Relaxed surfaces of ScZr4N5 (I4/m)

Miller indices refer to the conventional cell with roughly a = 7.3 Å, c = 4.6 Å. A slab's termination, or an adsorbate's site, needn't be the most stable one. Unless it was free, the lattice is the bulk crystal's, which may come from another functional.

A (001) slab with H added as an adsorbate (1 H, 20 N, 4 Sc and 16 Zr atoms), relaxed in r2SCAN with the first 20 atoms held:
41
Lattice="7.2185 0 0 0 7.2185 0 0 0 21.8569" pbc="T T F"
N 5.05 0.719 6.243
N 0.719 2.168 6.243
N 3.609 3.609 6.217
N 6.499 5.05 6.243
N 2.168 6.499 6.243
Sc 0 0 6.345
Zr 2.867 1.446 6.365
Zr 5.773 2.867 6.365
Zr 1.446 4.351 6.365
Zr 4.351 5.773 6.365
N 2.898 1.469 8.439
N 5.749 2.898 8.439
N 1.469 4.32 8.439
N 4.32 5.749 8.439
N 0 0 8.472
Zr 5.064 0.721 8.611
Zr 0.721 2.154 8.611
Sc 3.609 3.609 8.579
Zr 6.497 5.064 8.611
Zr 2.154 6.497 8.611
Zr 2.877 1.425 10.76
Zr 5.76 2.889 10.751
Zr 1.472 4.36 10.759
Zr 4.313 5.77 10.759
Sc 0.028 7.204 10.798
N 5.082 0.709 10.909
N 0.71 2.144 10.912
N 3.609 3.606 10.875
N 6.51 5.078 10.914
N 2.146 6.507 10.899
Zr 5.056 0.74 12.995
Zr 0.746 2.157 12.998
Sc 3.61 3.607 13.024
Zr 6.484 5.056 12.998
N 7.205 0 13.084
N 2.896 1.454 13.063
N 5.78 2.89 13.099
N 1.444 4.315 13.071
N 4.34 5.776 13.067
Zr 2.172 6.471 13.213
H 2.155 6.526 15.157

A (001) slab with H added as an adsorbate (1 H, 20 N, 4 Sc and 16 Zr atoms), relaxed in r2SCAN with the first 20 atoms held:
41
Lattice="7.2185 0 0 0 7.2185 0 0 0 21.8569" pbc="T T F"
N 5.05 0.719 6.243
N 0.719 2.168 6.243
N 3.609 3.609 6.217
N 6.499 5.05 6.243
N 2.168 6.499 6.243
Sc 0 0 6.345
Zr 2.867 1.446 6.365
Zr 5.773 2.867 6.365
Zr 1.446 4.351 6.365
Zr 4.351 5.773 6.365
N 2.898 1.469 8.439
N 5.749 2.898 8.439
N 1.469 4.32 8.439
N 4.32 5.749 8.439
N 0 0 8.472
Zr 5.064 0.721 8.611
Zr 0.721 2.154 8.611
Sc 3.609 3.609 8.579
Zr 6.497 5.064 8.611
Zr 2.154 6.497 8.611
Zr 2.874 1.46 10.757
Zr 5.791 2.875 10.751
Zr 1.461 4.335 10.765
Zr 4.305 5.777 10.753
Sc 0.017 7.213 10.796
N 5.074 0.713 10.89
N 3.621 3.618 10.868
N 6.499 5.068 10.905
N 0.714 2.145 10.957
N 2.143 6.506 10.956
Zr 5.058 0.742 12.975
N 2.974 1.503 12.957
Sc 3.605 3.625 13.013
Zr 6.486 5.045 12.989
N 7.135 7.171 12.978
Zr 0.78 2.092 13.12
N 5.789 2.882 13.109
N 1.438 4.331 13.122
N 4.322 5.788 13.106
Zr 2.132 6.55 13.125
H 1.475 0.691 14.706

A (001) slab with Cl added as an adsorbate (1 Cl, 20 N, 4 Sc and 16 Zr atoms), relaxed in r2SCAN with the first 20 atoms held:
41
Lattice="7.2185 0 0 0 7.2185 0 0 0 21.8569" pbc="T T F"
N 5.05 0.719 6.243
N 0.719 2.168 6.243
N 3.609 3.609 6.217
N 6.499 5.05 6.243
N 2.168 6.499 6.243
Sc 0 0 6.345
Zr 2.867 1.446 6.365
Zr 5.773 2.867 6.365
Zr 1.446 4.351 6.365
Zr 4.351 5.773 6.365
N 2.898 1.469 8.439
N 5.749 2.898 8.439
N 1.469 4.32 8.439
N 4.32 5.749 8.439
N 0 0 8.472
Zr 5.064 0.721 8.611
Zr 0.721 2.154 8.611
Sc 3.609 3.609 8.579
Zr 6.497 5.064 8.611
Zr 2.154 6.497 8.611
Sc 7.196 0.012 10.795
Zr 2.902 1.448 10.757
Zr 5.75 2.863 10.757
Zr 1.46 4.329 10.751
Zr 4.341 5.785 10.757
N 5.073 0.712 10.932
N 0.711 2.141 10.914
N 3.609 3.611 10.875
N 6.51 5.073 10.913
N 2.138 6.507 10.91
N 2.876 1.444 13.048
Zr 0.735 2.16 12.999
Sc 3.612 3.608 13.026
Zr 6.474 5.061 12.999
N 4.322 5.757 13.048
Zr 2.167 6.477 12.996
N 5.779 2.906 13.053
N 1.44 4.326 13.093
N 0.02 7.213 13.07
Zr 5.05 0.743 13.2
Cl 5.053 0.697 15.677

A (310) slab with H added as an adsorbate (1 H, 40 N, 8 Sc and 32 Zr atoms), relaxed in r2SCAN with the first 40 atoms held:
81
Lattice="9.1426 0 0 2.2856 11.4134 0 0 0 21.8911" pbc="T T F"
N 4.571 0.006 6.238
N 9.143 0.006 6.238
N 2.286 6.84 6.23
N 6.857 6.84 6.23
N 2.286 2.291 6.289
Sc 4.571 2.288 6.347
N 6.857 2.291 6.289
Sc 9.142 2.288 6.347
N 4.571 4.558 6.265
N 9.143 4.558 6.265
N 4.571 9.14 6.26
N 9.142 9.14 6.26
Zr 2.286 0.008 6.38
Zr 6.857 0.008 6.38
Zr 2.286 4.555 6.394
Zr 6.857 4.555 6.394
Zr 4.572 6.855 6.387
Zr 9.143 6.855 6.387
Zr 2.286 9.126 6.388
Zr 6.857 9.126 6.388
N 4.571 2.285 8.46
N 9.143 2.285 8.46
N 2.286 4.56 8.508
N 6.857 4.56 8.508
N 4.571 6.877 8.461
N 9.143 6.877 8.461
N 2.286 9.144 8.464
N 6.857 9.144 8.464
N 4.571 11.379 8.469
N 9.142 11.379 8.469
Zr 4.571 0.024 8.587
Zr 9.142 0.024 8.587
Zr 2.286 2.275 8.623
Zr 6.857 2.275 8.623
Zr 4.571 4.547 8.616
Zr 9.142 4.547 8.616
Zr 2.286 6.851 8.63
Zr 6.857 6.851 8.63
Sc 4.571 9.136 8.62
Sc 9.143 9.136 8.62
Zr 6.857 0.002 10.767
Zr 4.567 2.251 10.795
Zr 9.145 2.252 10.798
Sc 2.289 4.563 10.768
Sc 6.853 4.563 10.77
Zr 9.142 6.849 10.762
Zr 4.572 6.877 10.769
Zr 6.82 9.15 10.777
Zr 2.322 9.152 10.777
Zr 4.57 11.389 10.783
N 2.286 2.307 10.924
N 6.856 2.313 10.919
N 4.571 4.559 10.925
N 9.143 4.553 10.918
N 2.287 6.824 10.934
N 6.855 6.823 10.934
N 4.571 9.133 10.877
N 9.142 9.134 10.883
N 2.286 11.41 10.932
N 6.855 11.409 10.933
Zr 2.284 2.272 13.008
Zr 6.858 2.272 13.006
Zr 4.571 4.562 12.998
Zr 9.142 4.567 12.998
Zr 2.285 6.841 13.01
Zr 6.856 6.841 13.01
Zr 9.142 9.142 12.992
N 2.284 0.002 13.073
N 4.568 2.273 13.149
N 9.142 2.276 13.15
N 2.288 4.56 13.119
N 6.853 4.557 13.12
N 4.572 6.848 13.107
N 2.276 9.137 13.085
N 6.865 9.136 13.085
Sc 6.858 11.412 13.052
N 9.142 11.4 13.098
Sc 11.426 11.411 13.052
N 9.142 6.861 13.154
Zr 4.57 9.152 13.238
H 4.571 9.105 15.186

A (310) slab with H added as an adsorbate (1 H, 40 N, 8 Sc and 32 Zr atoms), relaxed in r2SCAN with the first 40 atoms held:
81
Lattice="9.1426 0 0 2.2856 11.4134 0 0 0 21.8911" pbc="T T F"
N 4.571 0.006 6.238
N 9.143 0.006 6.238
N 2.286 6.84 6.23
N 6.857 6.84 6.23
N 2.286 2.291 6.289
Sc 4.571 2.288 6.347
N 6.857 2.291 6.289
Sc 9.142 2.288 6.347
N 4.571 4.558 6.265
N 9.143 4.558 6.265
N 4.571 9.14 6.26
N 9.142 9.14 6.26
Zr 2.286 0.008 6.38
Zr 6.857 0.008 6.38
Zr 2.286 4.555 6.394
Zr 6.857 4.555 6.394
Zr 4.572 6.855 6.387
Zr 9.143 6.855 6.387
Zr 2.286 9.126 6.388
Zr 6.857 9.126 6.388
N 4.571 2.285 8.46
N 9.143 2.285 8.46
N 2.286 4.56 8.508
N 6.857 4.56 8.508
N 4.571 6.877 8.461
N 9.143 6.877 8.461
N 2.286 9.144 8.464
N 6.857 9.144 8.464
N 4.571 11.379 8.469
N 9.142 11.379 8.469
Zr 4.571 0.024 8.587
Zr 9.142 0.024 8.587
Zr 2.286 2.275 8.623
Zr 6.857 2.275 8.623
Zr 4.571 4.547 8.616
Zr 9.142 4.547 8.616
Zr 2.286 6.851 8.63
Zr 6.857 6.851 8.63
Sc 4.571 9.136 8.62
Sc 9.143 9.136 8.62
Zr 6.86 0.016 10.765
Zr 4.581 2.255 10.796
Zr 9.148 2.282 10.807
Sc 2.281 4.561 10.787
Sc 6.886 4.564 10.782
Zr 4.541 6.84 10.766
Zr 9.144 6.84 10.758
Zr 2.277 9.128 10.783
Zr 6.847 9.152 10.772
Zr 4.565 11.41 10.765
N 4.57 -0.001 10.928
N 9.141 0.001 10.931
N 2.293 2.303 10.909
N 6.868 2.323 10.931
N 4.584 4.548 10.907
N 6.844 6.824 10.925
N 4.559 9.124 10.883
N 9.133 9.134 10.874
N 9.149 4.559 10.968
N 2.275 6.822 10.977
Sc 0 0 13.042
Zr 2.295 2.269 12.998
Zr 6.879 2.287 13.02
N 2.359 4.489 12.985
Zr 4.567 4.558 12.991
Zr 6.848 6.843 12.997
N 9.065 6.93 12.996
Zr 4.545 9.134 13.006
Zr 9.133 9.154 12.992
Sc 6.854 11.412 13.041
N 6.857 0.006 13.095
N 4.586 2.274 13.143
N 6.871 4.574 13.138
Zr 9.203 4.614 13.13
Zr 2.225 6.783 13.136
N 2.264 9.128 13.132
N 6.838 9.138 13.119
N 4.566 11.387 13.095
N 9.159 2.287 13.159
N 4.55 6.84 13.158
H 10.283 5.711 14.732

A (310) slab with Cl added as an adsorbate (1 Cl, 40 N, 8 Sc and 32 Zr atoms), relaxed in r2SCAN with the first 40 atoms held:
81
Lattice="9.1426 0 0 2.2856 11.4134 0 0 0 21.8911" pbc="T T F"
N 4.571 0.006 6.238
N 9.143 0.006 6.238
N 2.286 6.84 6.23
N 6.857 6.84 6.23
N 2.286 2.291 6.289
Sc 4.571 2.288 6.347
N 6.857 2.291 6.289
Sc 9.142 2.288 6.347
N 4.571 4.558 6.265
N 9.143 4.558 6.265
N 4.571 9.14 6.26
N 9.142 9.14 6.26
Zr 2.286 0.008 6.38
Zr 6.857 0.008 6.38
Zr 2.286 4.555 6.394
Zr 6.857 4.555 6.394
Zr 4.572 6.855 6.387
Zr 9.143 6.855 6.387
Zr 2.286 9.126 6.388
Zr 6.857 9.126 6.388
N 4.571 2.285 8.46
N 9.143 2.285 8.46
N 2.286 4.56 8.508
N 6.857 4.56 8.508
N 4.571 6.877 8.461
N 9.143 6.877 8.461
N 2.286 9.144 8.464
N 6.857 9.144 8.464
N 4.571 11.379 8.469
N 9.142 11.379 8.469
Zr 4.571 0.024 8.587
Zr 9.142 0.024 8.587
Zr 2.286 2.275 8.623
Zr 6.857 2.275 8.623
Zr 4.571 4.547 8.616
Zr 9.142 4.547 8.616
Zr 2.286 6.851 8.63
Zr 6.857 6.851 8.63
Sc 4.571 9.136 8.62
Sc 9.143 9.136 8.62
Zr 6.857 0.001 10.768
Zr 4.568 2.249 10.796
Zr 9.145 2.251 10.798
Sc 2.289 4.56 10.769
Sc 6.854 4.56 10.77
Zr 9.142 6.846 10.763
Zr 4.571 6.866 10.765
Zr 2.313 9.15 10.773
Zr 6.829 9.148 10.773
Zr 4.571 11.395 10.782
N 2.286 2.306 10.925
N 6.856 2.311 10.92
N 4.571 4.555 10.927
N 9.143 4.55 10.919
N 2.286 6.821 10.933
N 6.855 6.82 10.933
N 4.571 9.129 10.918
N 9.142 9.131 10.887
N 2.286 11.409 10.931
N 6.857 11.408 10.932
Zr 2.285 2.267 13.011
Zr 6.858 2.267 13.009
Zr 4.571 4.559 13
Zr 9.142 4.564 13
Zr 2.287 6.839 13.009
Zr 6.855 6.839 13.009
Zr 9.142 9.141 12.997
N 2.284 0.001 13.059
N 4.57 2.271 13.146
N 9.142 2.274 13.148
N 2.287 4.555 13.119
N 6.855 4.553 13.119
N 4.572 6.841 13.09
N 2.274 9.134 13.069
N 6.869 9.134 13.069
Sc 2.285 11.408 13.052
Sc 6.857 11.408 13.052
N 9.142 11.398 13.096
N 9.142 6.857 13.152
Zr 4.571 9.148 13.216
Cl 4.572 9.097 15.713

A (310) slab with Cl added as an adsorbate (1 Cl, 40 N, 8 Sc and 32 Zr atoms), relaxed in r2SCAN with the first 40 atoms held:
81
Lattice="9.1426 0 0 2.2856 11.4134 0 0 0 21.8911" pbc="T T F"
N 4.571 0.006 6.238
N 9.143 0.006 6.238
N 2.286 6.84 6.23
N 6.857 6.84 6.23
N 2.286 2.291 6.289
Sc 4.571 2.288 6.347
N 6.857 2.291 6.289
Sc 9.142 2.288 6.347
N 4.571 4.558 6.265
N 9.143 4.558 6.265
N 4.571 9.14 6.26
N 9.142 9.14 6.26
Zr 2.286 0.008 6.38
Zr 6.857 0.008 6.38
Zr 2.286 4.555 6.394
Zr 6.857 4.555 6.394
Zr 4.572 6.855 6.387
Zr 9.143 6.855 6.387
Zr 2.286 9.126 6.388
Zr 6.857 9.126 6.388
N 4.571 2.285 8.46
N 9.143 2.285 8.46
N 2.286 4.56 8.508
N 6.857 4.56 8.508
N 4.571 6.877 8.461
N 9.143 6.877 8.461
N 2.286 9.144 8.464
N 6.857 9.144 8.464
N 4.571 11.379 8.469
N 9.142 11.379 8.469
Zr 4.571 0.024 8.587
Zr 9.142 0.024 8.587
Zr 2.286 2.275 8.623
Zr 6.857 2.275 8.623
Zr 4.571 4.547 8.616
Zr 9.142 4.547 8.616
Zr 2.286 6.851 8.63
Zr 6.857 6.851 8.63
Sc 4.571 9.136 8.62
Sc 9.143 9.136 8.62
Zr 2.286 0.025 10.775
Zr 6.857 0.01 10.764
Zr 4.545 2.257 10.803
Zr 9.169 2.258 10.804
Sc 2.286 4.534 10.787
Sc 6.857 4.554 10.774
Zr 4.57 6.841 10.758
Zr 9.145 6.843 10.76
Zr 2.289 9.159 10.771
Zr 6.854 9.156 10.773
N 0 0.006 10.934
N 4.572 0.003 10.934
N 6.857 2.312 10.928
N 4.57 4.549 10.925
N 9.143 4.55 10.924
N 2.286 6.82 10.922
N 6.856 6.819 10.927
N 4.571 9.138 10.878
N 9.143 9.136 10.873
N 2.286 2.306 10.957
Zr 6.858 2.273 13.009
Zr 4.563 4.565 13.009
Zr 9.15 4.565 13.009
Zr 2.284 6.838 12.997
Zr 6.857 6.839 13.001
Zr 4.57 9.147 12.996
Zr 9.144 9.147 12.994
Sc 0.002 0 13.053
Sc 4.571 0 13.053
N 4.587 2.276 13.095
N 9.127 2.277 13.096
N 2.285 4.576 13.072
N 6.857 4.555 13.117
N 4.571 6.856 13.148
N 9.143 6.859 13.15
N 2.286 9.141 13.115
N 6.857 9.137 13.116
N 4.572 11.391 13.063
N 9.142 11.407 13.096
Zr 2.286 2.267 13.209
Cl 2.29 2.339 15.716

A (001) slab with O added as an adsorbate (20 N, 1 O, 4 Sc and 16 Zr atoms), relaxed in r2SCAN with the first 20 atoms held:
41
Lattice="7.2185 0 0 0 7.2185 0 0 0 21.8569" pbc="T T F"
N 5.05 0.719 6.243
N 0.719 2.168 6.243
N 3.609 3.609 6.217
N 6.499 5.05 6.243
N 2.168 6.499 6.243
Sc 0 0 6.345
Zr 2.867 1.446 6.365
Zr 5.773 2.867 6.365
Zr 1.446 4.351 6.365
Zr 4.351 5.773 6.365
N 2.898 1.469 8.439
N 5.749 2.898 8.439
N 1.469 4.32 8.439
N 4.32 5.749 8.439
N 0 0 8.472
Zr 5.064 0.721 8.611
Zr 0.721 2.154 8.611
Sc 3.609 3.609 8.579
Zr 6.497 5.064 8.611
Zr 2.154 6.497 8.611
Zr 2.87 1.407 10.77
Zr 5.761 2.882 10.759
Zr 1.474 4.369 10.771
Zr 4.311 5.772 10.776
Sc 0.046 7.193 10.818
N 5.076 0.708 10.925
N 0.712 2.137 10.931
N 3.61 3.607 10.888
N 6.513 5.069 10.933
N 2.159 6.497 10.867
Zr 5.051 0.729 13.014
Zr 0.75 2.151 13.018
Sc 3.607 3.603 13.042
Zr 6.49 5.049 13.02
N 2.899 1.467 13.06
N 5.782 2.882 13.088
N 1.433 4.278 13.061
N 4.377 5.768 13.055
N 7.177 7.216 13.09
Zr 2.175 6.467 13.549
O 2.189 6.467 15.329

A (001) slab (20 N, 4 Sc and 16 Zr atoms), relaxed in r2SCAN with the first 20 atoms held:
40
Lattice="7.2185 0 0 0 7.2185 0 0 0 21.8569" pbc="T T F"
N 5.05 0.719 6.243
N 0.719 2.168 6.243
N 3.609 3.609 6.217
N 6.499 5.05 6.243
N 2.168 6.499 6.243
Sc 0 0 6.345
Zr 2.867 1.446 6.365
Zr 5.773 2.867 6.365
Zr 1.446 4.351 6.365
Zr 4.351 5.773 6.365
N 2.898 1.469 8.439
N 5.749 2.898 8.439
N 1.469 4.32 8.439
N 4.32 5.749 8.439
N 0 0 8.472
Zr 5.064 0.721 8.611
Zr 0.721 2.154 8.611
Sc 3.609 3.609 8.579
Zr 6.497 5.064 8.611
Zr 2.154 6.497 8.611
Zr 2.89 1.456 10.747
Zr 5.763 2.89 10.746
Zr 1.456 4.329 10.746
Zr 4.329 5.763 10.747
Sc 0 0 10.779
N 5.082 0.71 10.898
N 0.709 2.137 10.898
N 3.609 3.61 10.864
N 6.509 5.082 10.898
N 2.136 6.51 10.898
Zr 5.055 0.743 12.981
Zr 0.742 2.164 12.981
Sc 3.609 3.609 13.006
Zr 6.476 5.055 12.981
Zr 2.163 6.477 12.981
N 0 0.001 13.127
N 2.892 1.443 13.107
N 5.776 2.893 13.107
N 1.443 4.327 13.107
N 4.327 5.777 13.107

A (310) slab with O added as an adsorbate (40 N, 1 O, 8 Sc and 32 Zr atoms), relaxed in r2SCAN with the first 40 atoms held:
81
Lattice="9.1426 0 0 2.2856 11.4134 0 0 0 21.8911" pbc="T T F"
N 4.571 0.006 6.238
N 9.143 0.006 6.238
N 2.286 6.84 6.23
N 6.857 6.84 6.23
N 2.286 2.291 6.289
Sc 4.571 2.288 6.347
N 6.857 2.291 6.289
Sc 9.142 2.288 6.347
N 4.571 4.558 6.265
N 9.143 4.558 6.265
N 4.571 9.14 6.26
N 9.142 9.14 6.26
Zr 2.286 0.008 6.38
Zr 6.857 0.008 6.38
Zr 2.286 4.555 6.394
Zr 6.857 4.555 6.394
Zr 4.572 6.855 6.387
Zr 9.143 6.855 6.387
Zr 2.286 9.126 6.388
Zr 6.857 9.126 6.388
N 4.571 2.285 8.46
N 9.143 2.285 8.46
N 2.286 4.56 8.508
N 6.857 4.56 8.508
N 4.571 6.877 8.461
N 9.143 6.877 8.461
N 2.286 9.144 8.464
N 6.857 9.144 8.464
N 4.571 11.379 8.469
N 9.142 11.379 8.469
Zr 4.571 0.024 8.587
Zr 9.142 0.024 8.587
Zr 2.286 2.275 8.623
Zr 6.857 2.275 8.623
Zr 4.571 4.547 8.616
Zr 9.142 4.547 8.616
Zr 2.286 6.851 8.63
Zr 6.857 6.851 8.63
Sc 4.571 9.136 8.62
Sc 9.143 9.136 8.62
Zr 9.136 2.248 10.794
Zr 4.577 2.251 10.795
Sc 2.279 4.565 10.77
Sc 6.863 4.564 10.771
Zr 4.572 6.851 10.762
Zr 9.143 6.894 10.774
Zr 2.232 9.148 10.787
N 9.143 9.13 10.845
Zr 6.911 9.15 10.787
Zr 4.571 11.411 10.773
Zr 9.142 11.373 10.804
N 2.285 2.31 10.923
N 6.857 2.305 10.932
N 4.572 4.553 10.922
N 9.142 4.559 10.935
N 2.283 6.825 10.938
N 6.86 6.826 10.938
N 4.571 9.131 10.904
N 2.284 11.407 10.938
N 6.859 11.408 10.936
Zr 2.288 2.274 13.008
Zr 6.855 2.27 13.019
Zr 4.571 4.566 12.999
Zr 9.143 4.561 13.007
Zr 2.284 6.837 13.013
Zr 6.858 6.838 13.013
Zr 4.571 9.142 13.012
Sc 4.574 0 13.057
N 6.856 0.04 13.062
Sc 9.14 0 13.058
N 4.571 2.275 13.144
N 9.142 2.27 13.143
N 2.281 4.555 13.118
N 6.861 4.563 13.12
N 9.144 6.829 13.1
N 4.572 6.865 13.145
N 2.321 9.128 13.071
N 6.822 9.13 13.072
N 4.571 11.397 13.094
Zr 9.143 9.151 13.576
O 9.144 9.155 15.362

A (310) slab with O added as an adsorbate (40 N, 1 O, 8 Sc and 32 Zr atoms), relaxed in r2SCAN with the first 40 atoms held:
81
Lattice="9.1426 0 0 2.2856 11.4134 0 0 0 21.8911" pbc="T T F"
N 4.571 0.006 6.238
N 9.143 0.006 6.238
N 2.286 6.84 6.23
N 6.857 6.84 6.23
N 2.286 2.291 6.289
Sc 4.571 2.288 6.347
N 6.857 2.291 6.289
Sc 9.142 2.288 6.347
N 4.571 4.558 6.265
N 9.143 4.558 6.265
N 4.571 9.14 6.26
N 9.142 9.14 6.26
Zr 2.286 0.008 6.38
Zr 6.857 0.008 6.38
Zr 2.286 4.555 6.394
Zr 6.857 4.555 6.394
Zr 4.572 6.855 6.387
Zr 9.143 6.855 6.387
Zr 2.286 9.126 6.388
Zr 6.857 9.126 6.388
N 4.571 2.285 8.46
N 9.143 2.285 8.46
N 2.286 4.56 8.508
N 6.857 4.56 8.508
N 4.571 6.877 8.461
N 9.143 6.877 8.461
N 2.286 9.144 8.464
N 6.857 9.144 8.464
N 4.571 11.379 8.469
N 9.142 11.379 8.469
Zr 4.571 0.024 8.587
Zr 9.142 0.024 8.587
Zr 2.286 2.275 8.623
Zr 6.857 2.275 8.623
Zr 4.571 4.547 8.616
Zr 9.142 4.547 8.616
Zr 2.286 6.851 8.63
Zr 6.857 6.851 8.63
Sc 4.571 9.136 8.62
Sc 9.143 9.136 8.62
Zr 2.305 0.006 10.762
Zr 4.571 2.256 10.803
Zr 9.141 2.252 10.787
Sc 2.271 4.605 10.795
Sc 6.84 4.558 10.767
Zr 4.519 6.849 10.776
Zr 9.158 6.861 10.769
Zr 2.265 9.13 10.78
Zr 6.91 9.135 10.778
Zr 9.154 11.379 10.792
N 0.015 0.004 10.91
N 2.284 2.322 10.925
N 6.857 2.298 10.93
N 9.128 4.546 10.92
N 4.551 4.556 10.938
N 6.833 6.815 10.92
N 4.592 9.133 10.88
N 6.875 11.401 10.94
N 2.273 6.833 11.002
N 9.154 9.122 10.956
N 9.004 6.731 12.935
N 2.434 9.255 12.922
Sc 0.026 0.013 13.023
Zr 2.293 2.273 13.01
Zr 6.85 2.264 13.013
Zr 9.121 4.547 12.993
Zr 4.538 4.571 13.019
Zr 6.832 6.818 12.989
Zr 4.583 9.165 12.99
N 2.317 0.002 13.094
N 9.143 2.27 13.135
N 6.827 4.544 13.123
N 6.899 9.107 13.135
Sc 6.891 11.396 13.056
N 9.169 11.381 13.122
N 4.571 2.275 13.151
N 2.25 4.581 13.161
N 4.525 6.881 13.168
Zr 2.197 6.931 13.272
Zr 9.237 9.054 13.28
O 10.274 8.01 14.679

A (310) slab (40 N, 8 Sc and 32 Zr atoms), relaxed in r2SCAN with the first 40 atoms held:
80
Lattice="9.1426 0 0 2.2856 11.4134 0 0 0 21.8911" pbc="T T F"
N 4.571 0.006 6.238
N 9.143 0.006 6.238
N 2.286 6.84 6.23
N 6.857 6.84 6.23
N 2.286 2.291 6.289
Sc 4.571 2.288 6.347
N 6.857 2.291 6.289
Sc 9.142 2.288 6.347
N 4.571 4.558 6.265
N 9.143 4.558 6.265
N 4.571 9.14 6.26
N 9.142 9.14 6.26
Zr 2.286 0.008 6.38
Zr 6.857 0.008 6.38
Zr 2.286 4.555 6.394
Zr 6.857 4.555 6.394
Zr 4.572 6.855 6.387
Zr 9.143 6.855 6.387
Zr 2.286 9.126 6.388
Zr 6.857 9.126 6.388
N 4.571 2.285 8.46
N 9.143 2.285 8.46
N 2.286 4.56 8.508
N 6.857 4.56 8.508
N 4.571 6.877 8.461
N 9.143 6.877 8.461
N 2.286 9.144 8.464
N 6.857 9.144 8.464
N 4.571 11.379 8.469
N 9.142 11.379 8.469
Zr 4.571 0.024 8.587
Zr 9.142 0.024 8.587
Zr 2.286 2.275 8.623
Zr 6.857 2.275 8.623
Zr 4.571 4.547 8.616
Zr 9.142 4.547 8.616
Zr 2.286 6.851 8.63
Zr 6.857 6.851 8.63
Sc 4.571 9.136 8.62
Sc 9.143 9.136 8.62
Zr 2.286 0.004 10.764
Zr 6.857 0.004 10.764
Zr 4.571 2.256 10.8
Zr 9.142 2.256 10.8
Sc 2.285 4.557 10.765
Sc 6.857 4.557 10.765
Zr 4.571 6.846 10.762
Zr 9.142 6.846 10.762
Zr 2.285 9.152 10.772
Zr 6.857 9.152 10.772
N 0 0 10.926
N 4.571 0 10.925
N 2.286 2.313 10.915
N 6.857 2.313 10.915
N 4.571 4.55 10.913
N 9.142 4.551 10.914
N 2.285 6.818 10.92
N 6.856 6.818 10.92
N 4.571 9.135 10.864
N 9.143 9.134 10.865
Zr 2.286 2.271 13.005
Zr 6.856 2.271 13.005
Zr 4.571 4.566 12.995
Zr 9.142 4.565 12.996
Zr 2.285 6.839 12.996
Zr 6.856 6.839 12.996
Zr 4.571 9.143 12.989
Zr 9.142 9.143 12.989
Sc 2.286 11.411 13.039
Sc 6.857 11.411 13.039
N 2.285 4.556 13.123
N 6.857 4.557 13.123
N 2.285 9.137 13.123
N 6.857 9.137 13.123
N 4.571 11.403 13.1
N 9.142 11.403 13.099
N 4.571 2.275 13.153
N 9.142 2.275 13.153
N 4.571 6.856 13.159
N 9.142 6.856 13.157
